Relaxed structures from a DFT study of the aqueous equilibrium [BiCl(H2O)7]²⁺ ⇌ [BiCl(OH)(H2O)4]⁺ + 2 H2O + H⁺

They can include metastable forms and fragments. Learned potentials proposed many of the starting structures.

A dissolved species (1 Bi, 1 Cl, 10 H and 5 O atoms, charge +2, singlet), relaxed in B3LYP-D4 in a continuum of water:
17
pbc="F F F"
Bi 0.074 -0.023 -0.206
Cl -1.405 -0.297 1.796
O -1.929 -0.37 -1.654
O 1.73 -1.259 1.208
O -0.231 -2.481 -0.589
O 1.341 1.704 1.1
O -1.155 2.143 -0.485
H 0.446 -3.015 -0.139
H -0.877 2.613 -1.29
H -2.396 -1.211 -1.51
H 2.017 -0.778 2.004
H 1.338 2.572 0.662
H 2.547 -1.449 0.714
H -2.599 0.326 -1.539
H -1.011 2.772 0.243
H 2.279 1.472 1.215
H -0.168 -2.718 -1.53

A dissolved species (1 Bi, 1 Cl, 10 H and 5 O atoms, charge +2, singlet), relaxed in B3LYP-D4 in a continuum of water:
17
pbc="F F F"
Bi 0.089 0.018 -0.108
Cl -1.437 -0.239 1.857
O -1.959 -0.276 -1.527
O 1.758 -1.243 1.275
O -0.293 -2.439 -0.443
O 1.321 1.671 1.317
O -1.015 2.256 -0.372
H 0.219 -2.991 0.172
H -1.893 2.196 -0.786
H -1.827 0.071 -2.426
H 2.229 -0.679 1.912
H 0.886 2.541 1.343
H 2.45 -1.644 0.722
H -2.215 -1.207 -1.643
H -0.499 2.852 -0.943
H 2.219 1.84 0.984
H -0.032 -2.729 -1.334

A dissolved species (1 Bi, 1 Cl, 10 H and 5 O atoms, charge +2, singlet), relaxed in B3LYP-D4 in a continuum of water:
17
pbc="F F F"
Bi 0.05 0.024 0.119
Cl -0.963 -0.315 -2.143
O 1.782 -1.643 -0.605
O -2.323 0.213 0.909
O -0.79 -2.278 0.643
O 1.837 1.259 -1.14
O -0.639 2.426 -0.109
H 2.42 0.67 -1.649
H -2.401 0.021 1.859
H 1.521 -2.564 -0.437
H -0.746 2.855 0.758
H -1.745 -2.304 0.823
H 2.623 -1.52 -0.132
H 0.021 2.96 -0.584
H -2.707 1.098 0.79
H -0.365 -2.649 1.436
H 2.425 1.748 -0.538

A dissolved species (1 Bi, 1 Cl, 14 H and 7 O atoms, charge +2, singlet), relaxed in B3LYP-D4 in a continuum of water:
23
pbc="F F F"
Bi 0.261 0.107 0.128
Cl 2.532 1.005 1.107
O -0.162 2.614 0.304
O -0.852 -1.95 -1.169
O 0.521 -1.954 1.578
O 0.542 0.979 -2.208
O -2.245 0.724 -0.469
O -0.846 0.538 2.363
O 1.934 -1.352 -1.117
H -2.746 -0.097 -0.607
H -0.337 0.219 3.127
H 0.636 3.153 0.174
H 1.443 -2.144 -1.397
H 1.178 -2.563 1.199
H -1.454 -2.444 -0.589
H 0.531 1.951 -2.241
H 0.836 -1.765 2.478
H -0.944 1.496 2.5
H 2.671 -1.677 -0.574
H -2.692 1.169 0.27
H -0.8 2.931 -0.357
H 1.397 0.713 -2.587
H -1.405 -1.654 -1.911

A dissolved species (1 Bi, 1 Cl, 12 H and 6 O atoms, charge +2, singlet), relaxed in B3LYP-D4 in a continuum of water:
20
pbc="F F F"
Bi 0.225 0.063 -0.23
Cl 1.674 1.327 -1.941
O -1.81 -0.521 1.365
O -0.913 2.27 0.039
O 2.36 -1.228 0.282
O 0.27 -1.987 -1.714
O -1.706 0.166 -1.807
O 1.356 1.233 1.699
H -1.57 -1.193 2.023
H -2.541 -0.914 0.86
H -0.311 2.986 0.308
H -1.59 2.229 0.737
H 2.192 -1.949 0.914
H 3.037 -0.673 0.705
H 0.962 -2.616 -1.447
H -0.563 -2.488 -1.682
H -2.002 1.078 -1.972
H -1.521 -0.212 -2.684
H 1.704 0.611 2.36
H 0.749 1.819 2.183

A dissolved species (1 Bi, 1 Cl, 14 H and 7 O atoms, charge +2, singlet), relaxed in B3LYP-D4 in a continuum of water:
23
pbc="F F F"
Bi 0.356 0.124 0.193
Cl 2.692 0.9 1.098
O -0.009 2.623 0.464
O -1.155 -2.024 -0.324
O 0.855 -1.805 1.767
O 0.881 1.153 -2.048
O -2.04 1.025 -0.678
O -0.976 0.455 2.291
O 1.663 -1.515 -1.24
H -2.764 0.68 -0.131
H -0.605 -0.048 3.036
H 0.691 3.188 0.098
H 1.926 -2.296 -0.724
H 1.793 -2.046 1.846
H -1.131 -2.225 -1.274
H 0.696 0.552 -2.789
H 0.41 -2.593 1.41
H -0.985 1.384 2.577
H 2.49 -1.157 -1.603
H -2.225 0.697 -1.573
H -0.81 2.823 -0.052
H 0.336 1.942 -2.21
H -2.09 -1.839 -0.135

A dissolved species (1 Bi, 1 Cl, 14 H and 7 O atoms, charge +2, singlet), relaxed in B3LYP-D4 in a continuum of water:
23
pbc="F F F"
Bi 0.289 0.066 0.189
Cl 2.556 0.932 1.212
O -0.075 2.585 0.371
O -1.201 -2.039 -0.39
O 0.791 -1.804 1.829
O 0.833 1.018 -2.085
O -2.178 0.684 -0.666
O -1.068 0.445 2.258
O 1.74 -1.559 -1.114
H -2.629 1.284 -0.05
H -0.677 0.011 3.035
H 0.738 3.102 0.244
H 1.993 -2.317 -0.56
H 0.366 -2.629 1.537
H -0.792 -2.593 -1.075
H 0.653 0.392 -2.807
H 1.735 -2.016 1.917
H -1.117 1.391 2.481
H 2.578 -1.178 -1.426
H -2.146 1.169 -1.507
H -0.694 2.905 -0.306
H 0.293 1.802 -2.278
H -1.988 -1.651 -0.809

A dissolved species (1 Bi, 1 Cl, 10 H and 5 O atoms, charge +2, singlet), relaxed in B3LYP-D4 in a continuum of water:
17
pbc="F F F"
Bi 0.048 0.027 0.116
Cl -0.974 -0.328 -2.138
O 1.779 -1.645 -0.598
O -2.315 0.236 0.93
O -0.789 -2.276 0.648
O 1.837 1.253 -1.149
O -0.648 2.426 -0.13
H 2.429 0.655 -1.636
H -2.399 -0.024 1.864
H 1.507 -2.565 -0.438
H -0.677 2.876 0.733
H -1.75 -2.318 0.79
H 2.618 -1.534 -0.118
H -0.026 2.943 -0.67
H -2.666 1.142 0.879
H -0.39 -2.623 1.465
H 2.414 1.754 -0.547

A dissolved species with 12 outer waters (1 Bi, 1 Cl, 38 H and 19 O atoms, charge +2, singlet), relaxed in B3LYP-D4 in a continuum of water:
59
pbc="F F F"
Bi 0.841 0.257 0.565
Cl 3.096 0.677 2.125
O 1.024 2.857 1.229
O -0.598 -1.329 -0.718
O 0.994 -1.826 1.869
O 1.478 1.43 -1.645
O -1.287 1.723 -0.179
O -0.738 0.338 2.516
O 2.556 -1.135 -0.687
H -1.735 2.086 0.606
H -0.186 0.203 3.334
H 1.923 3.016 1.56
H 2.978 -1.805 -0.097
H 0.225 -2.43 1.69
H -0.114 -1.706 -1.493
H 1.055 0.991 -2.429
H 1.811 -2.341 1.675
H -1.089 1.265 2.589
H 3.276 -0.535 -1.017
H -1.942 1.149 -0.654
H 0.911 3.411 0.425
H 1.111 2.344 -1.627
H -1.424 -0.887 -1.067
O 0.31 0.192 -3.79
H 0.6 -0.726 -3.567
H 0.78 0.421 -4.607
O -2.779 -0.048 -1.481
H -2.87 -0.043 -2.464
H -3.569 -0.454 -1.048
O -2.907 -1.363 2.318
H -2.165 -0.72 2.431
H -3.316 -1.449 3.193
O -1.206 -3.246 1.173
H -1.104 -2.711 0.354
H -1.885 -2.742 1.675
O -1.46 2.922 2.395
H -0.536 3.175 2.175
H -1.729 3.464 3.152
O 4.133 0.783 -1.737
H 4.664 1.267 -1.085
H 3.262 1.245 -1.757
O 3.364 -3.015 1.117
H 3.403 -3.947 0.849
H 4.142 -2.873 1.681
O 1.02 0.207 4.56
H 1.796 0.307 3.97
H 1.137 -0.66 4.979
O -4.629 -1.182 0.152
H -5.381 -0.62 0.391
H -4.057 -1.203 0.957
O 1.067 -2.16 -2.695
H 1.78 -1.925 -2.051
H 1.23 -3.068 -2.989
O -2.449 0.017 -4.178
H -1.47 0.118 -4.105
H -2.751 0.817 -4.635
O 0.167 3.762 -1.198
H -0.15 4.513 -1.72
H -0.609 3.192 -0.988

A dissolved species (1 Bi, 1 Cl, 7 H and 4 O atoms, charge +1, singlet), relaxed in B3LYP-D4 in a continuum of water:
13
pbc="F F F"
Bi -0.603 0.258 -0.499
Cl -2.084 -1.326 -1.946
O 1.01 0.373 -2.379
O -2.033 -0.284 1.453
O 0.544 -1.41 0.122
O 1.209 1.279 1.016
H -1.601 -0.928 2.042
H 0.204 -2.226 -0.281
H 1.802 -0.167 -2.211
H 0.877 2.023 1.546
H 1.553 0.639 1.661
H -2.219 0.493 2.009
H 1.34 1.276 -2.533

A dissolved species (1 Bi, 1 Cl, 5 H and 3 O atoms, charge +1, singlet), relaxed in B3LYP-D4 in a continuum of water:
10
pbc="F F F"
Bi 0.265 -0.606 -0.148
Cl -1.161 -1.209 1.839
O -1.784 -0.952 -1.491
O -0.369 1.401 0.05
O 2.014 -0.001 1.485
H -2.377 -0.18 -1.453
H -1.588 -1.082 -2.435
H 0.031 1.942 -0.654
H 2.903 -0.276 1.199
H 2.066 0.964 1.608

A dissolved species (1 Bi, 1 Cl, 7 H and 4 O atoms, charge +1, singlet), relaxed in B3LYP-D4 in a continuum of water:
13
pbc="F F F"
Bi -0.572 0.275 -0.536
Cl -2.045 -1.288 -2.014
O 1.13 0.256 -2.336
O -2.11 -0.143 1.369
O 0.464 -1.414 0.211
O 1.247 1.285 0.973
H -1.686 -0.69 2.054
H 0.049 -2.235 -0.103
H 1.748 -0.489 -2.23
H 0.934 2.061 1.467
H 1.547 0.655 1.65
H -2.389 0.672 1.821
H 1.684 1.056 -2.325

A dissolved species (1 Bi, 1 Cl, 7 H and 4 O atoms, charge +1, singlet), relaxed in B3LYP-D4 in a continuum of water:
13
pbc="F F F"
Bi -0.59 0.267 -0.446
Cl -1.97 -1.257 -2.04
O 1.072 0.381 -2.276
O -2.181 -0.333 1.37
O 0.51 -1.397 0.261
O 1.367 1.358 0.855
H -1.721 -0.704 2.144
H 0.068 -2.23 0.024
H 1.55 -0.46 -2.387
H 1.083 2.146 1.348
H 1.737 0.758 1.524
H -2.685 0.428 1.707
H 1.76 1.043 -2.085

A dissolved species (1 Bi, 1 Cl, 9 H and 5 O atoms, charge +1, singlet), relaxed in B3LYP-D4 in a continuum of water:
16
pbc="F F F"
Bi -0.544 0.365 0.061
Cl -1.182 2.401 -1.533
O 1.117 -0.558 1.899
O -2.039 -0.694 -1.681
O 0.775 2.295 1.023
O -0.637 -2.219 0.308
O 1.096 -0.119 -1.191
H 0.044 -2.438 0.967
H 1.23 0.573 -1.86
H 0.924 3.013 0.384
H 1.156 0.027 2.674
H -2.628 -1.374 -1.313
H 2.023 -0.568 1.548
H -2.624 -0.047 -2.112
H 1.659 2.027 1.326
H -0.367 -2.685 -0.501

A dissolved species (1 Bi, 1 Cl, 9 H and 5 O atoms, charge +1, singlet), relaxed in B3LYP-D4 in a continuum of water:
16
pbc="F F F"
Bi -0.43 0.007 0.698
Cl -1.933 1.844 1.833
O 2.131 -0.627 0.206
O -0.043 1.307 -0.931
O 1.277 1.23 2.092
O -2.679 -0.559 -0.269
O -0.383 -1.718 -1.343
H 2.357 -0.424 -0.717
H -3.21 0.194 -0.581
H 0.158 -1.364 -2.068
H -0.478 2.165 -0.791
H 1.245 2.2 2.031
H 0.051 -2.549 -1.09
H 2.128 0.964 1.698
H 2.281 -1.583 0.295
H -2.474 -1.086 -1.063

A dissolved species (1 Bi, 1 Cl, 9 H and 5 O atoms, charge +1, singlet), relaxed in B3LYP-D4 in a continuum of water:
16
pbc="F F F"
Bi -0.294 -0.64 0.03
Cl 0.003 -3.135 -0.76
O -1.377 -0.585 -2.247
O 1.515 -0.077 -0.918
O 1.089 -1.594 1.914
O 0.66 1.171 1.742
O -1.011 1.792 -0.822
H 1.897 -0.832 -1.396
H -1.832 0.273 -2.312
H 0.678 -2.337 2.388
H -0.216 2.276 -1.103
H 1.202 1.823 1.267
H -2.057 -1.263 -2.398
H -1.372 2.317 -0.089
H 1.175 -0.876 2.566
H -0.061 1.687 2.138

A dissolved species with 12 outer waters (1 Bi, 1 Cl, 31 H and 16 O atoms, charge +1, singlet), relaxed in B3LYP-D4 in a continuum of water:
49
pbc="F F F"
Bi -2.209 0.219 -0.302
Cl -4.271 -0.627 -1.811
O -0.753 0.12 -2.23
O -3.495 -0.125 1.747
O -1.645 -1.861 -0.119
O -0.215 0.509 1.13
H -2.93 -0.427 2.513
H -2.415 -2.441 -0.24
H -0.096 -0.611 -2.09
H -0.437 1.153 1.868
H 0.014 -0.353 1.557
H -4.177 -0.833 1.602
H -0.232 0.961 -2.355
O -1.928 -0.904 3.786
H -1.236 -1.426 3.318
H -2.366 -1.531 4.38
O 2.625 -1.516 0.218
H 3.102 -0.738 -0.16
H 2.171 -1.177 1.004
O 1.491 3.8 2.226
H 1.669 3.29 1.397
H 1.319 4.709 1.935
O -5.354 -1.951 0.982
H -5.205 -1.78 0.031
H -5.096 -2.878 1.11
O 0.651 -2.111 -1.577
H -0.177 -2.222 -1.052
H 1.36 -1.906 -0.917
O 0.74 2.325 -2.485
H 1.073 2.425 -1.554
H 0.353 3.176 -2.74
O -0.731 2.371 2.935
H 0.053 2.958 2.781
H -0.658 2.077 3.856
O 1.817 -1.72 -4.061
H 1.155 -1.695 -4.769
H 1.312 -1.941 -3.247
O 2.871 0.781 -3.476
H 2.478 -0.093 -3.716
H 2.105 1.362 -3.279
O 3.806 0.665 -0.951
H 4.756 0.849 -0.907
H 3.555 0.683 -1.916
O 1.717 2.167 0.029
H 2.545 1.689 -0.212
H 1.108 1.477 0.379
O -0.123 -2.03 2.067
H -0.681 -2.177 1.259
H 0.583 -2.693 2.052

A dissolved species with 12 outer waters (1 Bi, 1 Cl, 33 H and 17 O atoms, charge +1, singlet), relaxed in B3LYP-D4 in a continuum of water:
52
pbc="F F F"
Bi 0.144 0.146 0.602
Cl -1.374 1.486 2.603
O 2.564 -0.157 -0.113
O 0.204 1.818 -0.699
O 1.708 1.375 2.234
O -2.212 -0.361 -0.02
O 0.144 -1.47 -1.394
H 2.616 -0.34 -1.083
H -2.881 0.328 0.214
H 0.945 -1.327 -1.954
H -0.686 2.233 -0.812
H 1.239 2.091 2.692
H 0.253 -2.351 -0.95
H 2.519 1.769 1.813
H 2.745 -1.029 0.347
H -2.325 -0.537 -0.998
O 3.92 2.001 0.847
H 3.842 2.757 0.244
H 3.59 1.225 0.336
O -2.274 2.96 -1.254
H -2.342 3.926 -1.228
H -2.934 2.625 -0.605
O -2.251 -0.908 -2.637
H -1.342 -1.217 -2.433
H -2.125 -0.025 -3.067
O -3.827 1.74 0.659
H -3.372 1.882 1.514
H -4.777 1.723 0.85
O 1.891 -1.128 3.58
H 0.931 -1.29 3.718
H 1.927 -0.212 3.234
O -1.846 1.616 -3.671
H -0.864 1.645 -3.678
H -2.084 2.134 -2.87
O -1.874 -2.741 1.533
H -2.16 -1.981 0.984
H -1.567 -2.329 2.373
O -0.899 -1.439 3.806
H -1.273 -1.667 4.672
H -1.181 -0.515 3.635
O 2.674 -2.435 1.279
H 2.391 -2.038 2.141
H 1.877 -2.906 0.947
O 0.334 -3.598 0.241
H 0.252 -4.533 0.001
H -0.49 -3.366 0.753
O 0.948 1.635 -3.249
H 1.423 2.443 -3.499
H 0.735 1.734 -2.276
O 2.321 -0.62 -2.773
H 1.926 0.219 -3.128
H 2.896 -0.99 -3.459

A dissolved species with 12 outer waters (1 Bi, 1 Cl, 35 H and 18 O atoms, charge +1, singlet), relaxed in B3LYP-D4 in a continuum of water:
55
pbc="F F F"
Bi -0.318 0.076 0.763
Cl -1.921 0.642 2.854
O 2.433 0.165 0.344
O -0.245 2.103 0.044
O 1.42 1.069 2.608
O -2.515 -0.078 -0.228
O 0.207 -0.55 -1.703
H 2.55 0.493 -0.572
H -3.085 0.734 -0.062
H 0.995 -0.033 -1.999
H -0.957 2.688 0.383
H 1.305 2.016 2.783
H 0.482 -1.503 -1.691
H 2.127 0.986 1.932
H 2.644 -0.804 0.347
H -2.476 -0.174 -1.221
O -0.834 -2.67 0.766
H -1.795 -2.77 0.951
H -0.315 -2.939 1.566
O 0.204 2.925 -2.389
H -0.008 2.556 -1.473
H -0.402 2.467 -2.992
O -2.221 4.032 0.518
H -2.272 4.641 1.27
H -1.907 4.567 -0.255
O -3.563 -2.376 0.963
H -3.341 -1.537 0.498
H -4.085 -2.888 0.328
O 2.292 1.133 -2.278
H 1.679 1.89 -2.445
H 2.852 1.049 -3.063
O 1.02 -3.163 2.681
H 0.938 -2.383 3.279
H 1.716 -2.925 2.028
O 0.639 -0.952 4.33
H 1.071 -0.229 3.824
H -0.307 -0.746 4.219
O -1.243 5.223 -1.738
H -0.663 4.483 -2.042
H -0.642 5.968 -1.584
O 2.744 -2.514 0.552
H 2.199 -2.877 -0.18
H 3.637 -2.924 0.471
O 0.775 -3.156 -1.299
H 0.592 -3.891 -1.904
H 0.067 -3.168 -0.604
O -4.047 2.049 0.151
H -4.566 2.239 -0.645
H -3.447 2.829 0.265
O 5.288 -3.582 0.445
H 5.773 -3.359 -0.365
H 5.309 -4.551 0.48
O -2.203 -0.361 -2.884
H -1.24 -0.387 -2.666
H -2.339 0.47 -3.363
